Relaxed point defects in CaSr3Se4 (Cmmm)

Each is one defect in a periodic cell, named by the atoms that it adds and removes. Nearby atoms may have rearranged, and its site needn't be the most stable one. Unless it was free, the lattice is the bulk crystal's, which may come from another functional.

Se in place of one Ca atom (Ca11Se49Sr36, charge +2), relaxed in r2SCAN+rVV10:
96
Lattice="8.7168 -12.3256 0 8.7168 12.3256 0 8.7168 0 13.0743" pbc="T T T"
Se 8.719 -12.313 0.009
Se 8.716 -9.583 0
Ca 4.357 -6.155 -0.001
Ca 13.075 -6.155 -0.001
Sr 8.716 -6.09 0
Se 4.351 -3.118 -0.001
Se 13.081 -3.118 0
Se 8.716 -3.01 -0.001
Ca 8.716 0.011 -0.001
Se 8.716 3.031 -0.001
Se 4.35 3.132 0
Se 13.082 3.133 0
Sr 8.716 6.119 -0.001
Se 8.716 9.57 0
Se 1.907 0.008 1.981
Se 15.52 0.008 1.987
Sr 10.911 -9.217 2.189
Se 6.479 -6.165 2.163
Se 10.953 -6.165 2.163
Sr 6.539 -3.074 2.179
Sr 10.893 -3.074 2.179
Sr 15.24 -3.092 2.187
Se 6.596 0.01 2.186
Se 10.835 0.01 2.186
Sr 6.54 3.094 2.178
Sr 10.892 3.094 2.178
Sr 15.238 3.107 2.189
Se 6.477 6.181 2.165
Se 10.955 6.181 2.165
Sr 10.909 9.232 2.187
Se 13.07 -9.206 4.349
Se 13.079 -3.106 4.35
Se 17.433 -3.008 4.343
Se 17.433 3.021 4.342
Se 13.079 3.12 4.349
Se 13.069 9.22 4.349
Sr 8.716 -6.153 4.366
Ca 13.074 -6.155 4.353
Se 8.716 -3.013 4.359
Sr 4.403 0.007 4.391
Ca 8.717 0.007 4.362
Sr 13.031 0.007 4.389
Ca 17.431 0.006 4.385
Se 8.716 3.027 4.359
Sr 8.716 6.166 4.366
Ca 13.075 6.17 4.353
Sr 10.89 -9.23 6.536
Sr 15.259 -9.23 6.538
Se 10.982 -6.156 6.536
Se 15.166 -6.156 6.536
Sr 6.541 -3.082 6.538
Sr 10.89 -3.081 6.538
Sr 15.258 -3.081 6.536
Sr 19.607 -3.081 6.536
Se 15.318 0.007 6.506
Se 19.548 0.007 6.506
Sr 10.89 3.095 6.538
Sr 15.258 3.096 6.536
Se 10.983 6.17 6.536
Se 15.166 6.17 6.537
Se 6.604 0.007 6.567
Se 10.829 0.007 6.568
Se 13.078 -9.204 8.723
Ca 13.075 -6.156 8.72
Sr 17.433 -6.153 8.708
Se 13.07 -3.107 8.724
Se 8.716 -3.01 8.729
Se 17.433 -3.014 8.714
Ca 8.714 0.005 8.695
Sr 13.114 0.007 8.688
Ca 17.433 0.007 8.712
Sr 21.754 0.007 8.691
Se 8.716 3.022 8.731
Se 17.433 3.027 8.714
Se 13.07 3.121 8.724
Ca 13.074 6.17 8.72
Sr 17.433 6.166 8.708
Se 13.079 9.218 8.723
Sr 15.238 -9.222 10.884
Se 15.196 -6.167 10.911
Se 19.67 -6.166 10.911
Sr 10.908 -3.09 10.886
Sr 15.256 -3.075 10.894
Sr 19.61 -3.075 10.894
Se 15.314 0.01 10.886
Se 19.55 0.01 10.887
Sr 10.911 3.105 10.884
Sr 15.257 3.094 10.894
Sr 19.609 3.094 10.895
Se 15.193 6.182 10.909
Se 19.672 6.181 10.909
Sr 15.24 9.237 10.885
Se 10.635 0.008 11.083
Se 24.226 0.008 11.077
Sr 13.107 0.008 13.071
Sr 21.761 0.007 13.071

One Sr vacancy (Ca12Se48Sr35, charge -2), relaxed in r2SCAN+rVV10:
95
Lattice="8.7168 -12.3256 0 8.7168 12.3256 0 8.7168 0 13.0743" pbc="T T T"
Se 8.705 -9.287 0
Sr 8.717 -6.163 0
Ca 13.076 -6.155 0
Se 4.359 -3.291 0
Se 13.075 -3.128 0
Se 8.729 -3.038 0
Ca 0.073 0 0
Ca 8.644 0 0
Sr 13.075 0 0
Se 8.729 3.038 0
Se 13.075 3.128 0
Se 4.359 3.291 0
Sr 8.717 6.163 0
Ca 13.076 6.155 0
Se 8.705 9.288 0
Sr 10.934 -9.3 2.135
Sr 6.5 -3.026 2.135
Sr 6.501 3.026 2.135
Sr 10.934 9.3 2.135
Se 6.476 -6.167 2.191
Se 10.958 -6.159 2.191
Sr 10.89 -3.077 2.183
Sr 15.261 -3.076 2.183
Se 10.845 0 2.178
Se 15.306 0 2.179
Sr 10.89 3.077 2.183
Sr 15.261 3.077 2.184
Se 6.476 6.168 2.191
Se 10.958 6.159 2.191
Se 1.994 0 2.264
Se 6.723 0 2.264
Sr 4.358 0 4.248
Ca 13.075 -6.168 4.345
Ca 13.075 6.169 4.345
Se 13.076 -9.182 4.362
Sr 8.717 -6.163 4.356
Se 13.076 -3.138 4.361
Se 8.718 -3.044 4.361
Se 17.433 -3.044 4.361
Ca 8.725 0 4.359
Sr 13.075 0 4.367
Ca 17.426 0 4.359
Se 8.718 3.045 4.361
Se 17.433 3.045 4.361
Se 13.076 3.139 4.361
Sr 8.717 6.163 4.356
Se 13.075 9.182 4.362
Sr 10.893 -9.25 6.529
Se 10.978 -6.163 6.537
Se 15.173 -6.163 6.537
Sr 6.541 -3.076 6.529
Sr 10.893 -3.076 6.545
Sr 15.257 -3.076 6.546
Se 6.594 0 6.536
Se 10.84 0 6.539
Se 15.312 0 6.539
Se 19.556 0 6.536
Sr 6.541 3.076 6.529
Sr 10.894 3.076 6.545
Sr 15.257 3.076 6.546
Se 10.978 6.163 6.537
Se 15.173 6.163 6.537
Sr 10.893 9.25 6.529
Se 13.075 -9.187 8.713
Ca 13.075 -6.157 8.73
Sr 17.434 -6.162 8.718
Se 13.075 -3.143 8.713
Se 8.716 -3.044 8.714
Se 17.435 -3.044 8.714
Ca 8.71 0 8.715
Ca 17.441 0 8.715
Sr 21.792 0 8.708
Se 8.716 3.045 8.714
Se 17.435 3.045 8.714
Se 13.075 3.144 8.713
Ca 13.075 6.157 8.73
Sr 17.434 6.163 8.718
Se 13.075 9.187 8.713
Sr 13.076 0 8.827
Se 10.711 0 10.811
Se 15.44 0 10.81
Sr 15.261 -9.248 10.891
Se 15.193 -6.167 10.883
Se 19.676 -6.158 10.883
Sr 19.607 -3.076 10.891
Sr 10.934 -3.026 10.94
Sr 15.217 -3.025 10.94
Se 19.562 0 10.896
Se 24.023 0 10.896
Sr 10.934 3.026 10.94
Sr 15.217 3.026 10.94
Sr 19.607 3.077 10.891
Se 15.192 6.167 10.883
Se 19.676 6.158 10.883
Sr 15.261 9.249 10.891

One Ca vacancy (Ca11Se48Sr36, charge -2), relaxed in r2SCAN+rVV10:
95
Lattice="8.7168 -12.3256 0 8.7168 12.3256 0 8.7168 0 13.0743" pbc="T T T"
Se 8.717 -9.114 0
Ca 4.359 -6.163 0
Sr 8.717 -6.127 0
Se 4.361 -3.143 0
Se 13.073 -3.143 0
Se 8.717 -3.006 0
Sr 4.259 0 0
Ca 8.717 0 0
Sr 13.175 0 0.001
Se 8.717 3.006 0
Se 4.361 3.143 0
Se 13.073 3.143 0
Sr 8.717 6.127 0
Ca 4.359 6.163 0
Se 8.717 9.114 0
Sr 10.854 -9.293 2.145
Sr 15.297 -3.032 2.146
Sr 15.297 3.033 2.146
Sr 10.854 9.293 2.145
Se 6.454 -6.155 2.189
Se 10.98 -6.155 2.189
Sr 6.524 -3.074 2.18
Sr 10.909 -3.074 2.18
Se 6.615 0 2.169
Se 10.819 0 2.17
Sr 6.525 3.074 2.18
Sr 10.909 3.074 2.18
Se 6.454 6.155 2.189
Se 10.98 6.155 2.189
Se 2.209 0 2.302
Se 15.225 0 2.303
Sr 8.717 -6.167 4.346
Ca 8.717 0 4.346
Ca 17.433 0 4.284
Sr 8.717 6.168 4.345
Se 13.074 -9.175 4.362
Ca 13.075 -6.162 4.352
Se 13.077 -3.15 4.362
Se 8.717 -3.032 4.354
Se 17.434 -3.042 4.372
Sr 4.375 0 4.378
Sr 13.058 0 4.378
Se 8.717 3.032 4.354
Se 17.434 3.043 4.372
Se 13.077 3.15 4.362
Ca 13.075 6.163 4.352
Se 13.074 9.175 4.362
Sr 10.899 -9.247 6.534
Sr 15.252 -9.247 6.541
Se 10.961 -6.162 6.537
Se 15.19 -6.162 6.537
Sr 10.899 -3.078 6.541
Sr 15.252 -3.078 6.534
Se 6.633 0 6.528
Se 10.801 0 6.528
Se 15.35 0 6.547
Se 19.518 0 6.547
Sr 10.899 3.078 6.541
Sr 15.252 3.078 6.534
Se 10.961 6.163 6.537
Se 15.19 6.163 6.537
Sr 10.899 9.248 6.534
Sr 15.252 9.248 6.541
Se 13.077 -9.175 8.713
Ca 13.075 -6.162 8.723
Sr 17.434 -6.168 8.729
Se 13.074 -3.15 8.712
Se 8.717 -3.043 8.703
Se 17.434 -3.032 8.721
Sr 13.092 0 8.696
Ca 17.434 0 8.728
Sr 21.776 0 8.697
Se 8.717 3.043 8.703
Se 17.434 3.032 8.721
Se 13.074 3.15 8.712
Ca 13.075 6.162 8.723
Sr 17.434 6.168 8.729
Se 13.077 9.175 8.713
Ca 8.718 0 8.79
Se 10.926 0 10.772
Se 23.942 0 10.773
Sr 15.297 -9.293 10.929
Se 15.171 -6.155 10.885
Se 19.697 -6.155 10.885
Sr 15.241 -3.074 10.894
Sr 19.626 -3.074 10.895
Sr 10.854 -3.032 10.929
Se 15.332 0 10.905
Se 19.536 0 10.905
Sr 10.854 3.033 10.929
Sr 15.241 3.074 10.894
Sr 19.626 3.074 10.895
Se 15.171 6.155 10.885
Se 19.697 6.155 10.885
Sr 15.297 9.293 10.929
